Relaxed surfaces of Y3As2S (Immm)

Miller indices refer to the conventional cell with roughly a = 4.0 Å, b = 5.7 Å, c = 12.1 Å. A slab's termination, or an adsorbate's site, needn't be the most stable one. Unless it was free, the lattice is the bulk crystal's, which may come from another functional.

A (103) slab (10 As, 5 S and 15 Y atoms), relaxed in r2SCAN+rVV10:
30
Lattice="5.7106 0 0 -2.8553 8.5673 0 0 0 26.723" pbc="T T F"
As 2.855 0.001 7.51
As 2.855 5.679 7.511
S 0 2.815 7.681
Y 2.855 2.837 7.79
Y 0 5.692 7.752
Y 2.855 8.534 7.803
Y 0 2.829 10.547
As 2.855 2.828 10.526
As 0 5.69 10.511
Y 2.855 5.688 10.522
Y 0 8.539 10.502
S 2.855 8.538 10.505
As 0 8.536 13.34
Y 2.855 8.525 13.342
As 0 2.824 13.383
Y 2.855 2.835 13.381
Y 0 5.68 13.362
S 2.855 5.68 13.362
Y 0 2.821 16.221
S 2.855 2.822 16.218
As 0 5.67 16.212
Y 2.855 5.671 16.201
Y 0 8.531 16.176
As 2.855 8.531 16.197
Y 2.855 2.825 18.92
Y 2.855 8.523 18.933
Y 0 5.667 18.971
S 0 8.544 19.042
As 0 2.791 19.213
As 2.855 5.68 19.213

A (010) slab (10 As, 5 S and 15 Y atoms), relaxed in r2SCAN+rVV10:
30
Lattice="4.0443 0 0 0 12.0991 0 0 0 26.7212" pbc="T T F"
As 2.022 2.035 7.539
As 2.022 10.064 7.539
S 2.022 6.05 7.639
Y 0 0 7.783
Y 0 4.017 7.787
Y 0 8.082 7.787
S 0 0 10.504
Y 2.022 2.008 10.519
As 0 4.029 10.518
As 0 8.07 10.518
Y 2.022 10.091 10.519
Y 2.022 6.05 10.555
Y 0 0 13.361
As 2.022 2.018 13.361
Y 0 4.03 13.361
S 2.022 6.05 13.361
Y 0 8.069 13.361
As 2.022 10.081 13.361
S 0 0 16.217
Y 2.022 2.008 16.202
As 0 4.029 16.203
Y 2.022 6.05 16.166
As 0 8.07 16.203
Y 2.022 10.091 16.202
Y 0 0 18.938
Y 0 4.017 18.935
Y 0 8.082 18.935
S 2.022 6.05 19.082
As 2.022 2.035 19.182
As 2.022 10.064 19.182

A (105) slab (20 As, 10 S and 30 Y atoms), relaxed in r2SCAN+rVV10:
60
Lattice="5.7106 0 0 0 23.5646 0 0 0 25.6825" pbc="T T F"
S 2.855 0.163 7.63
Y 0 0.282 7.816
As 2.855 14.719 8.109
As 0 2.912 8.28
Y 0 14.815 8.367
Y 2.855 2.815 8.532
As 0 17.489 8.912
As 2.855 5.601 8.995
Y 2.855 17.341 9.191
Y 0 5.534 9.324
S 0 8.255 9.801
S 2.855 20.082 9.761
Y 2.855 8.245 9.893
Y 0 20.067 9.915
As 2.855 11.032 10.189
Y 2.855 22.857 10.336
Y 0 10.959 10.443
As 0 22.873 10.364
Y 2.855 13.811 10.884
As 0 13.828 10.976
Y 0 2.102 11.172
As 2.855 2.072 11.185
Y 0 16.623 11.77
S 2.855 16.608 11.788
Y 2.855 4.827 11.893
S 0 4.83 11.964
Y 2.855 19.372 12.521
Y 0 7.575 12.586
As 2.855 7.601 12.555
As 0 19.374 12.56
As 0 10.393 13.128
Y 2.855 10.419 13.097
As 2.855 22.185 13.123
Y 0 22.187 13.161
S 2.855 13.164 13.719
Y 0 13.167 13.789
S 0 1.386 13.894
Y 2.855 1.371 13.912
As 0 15.922 14.498
Y 2.855 15.893 14.511
As 2.855 4.167 14.706
Y 0 4.183 14.799
Y 2.855 7.036 15.24
Y 0 18.702 15.346
As 2.855 18.686 15.319
As 0 6.963 15.493
Y 0 9.75 15.79
Y 2.855 21.492 15.767
S 2.855 9.739 15.881
S 0 21.477 15.921
Y 2.855 12.461 16.359
Y 0 0.654 16.492
As 0 12.393 16.688
As 2.855 0.506 16.77
Y 0 15.18 17.151
Y 2.855 3.18 17.315
As 2.855 15.083 17.402
As 0 3.276 17.574
Y 2.855 17.712 17.866
S 0 17.831 18.052
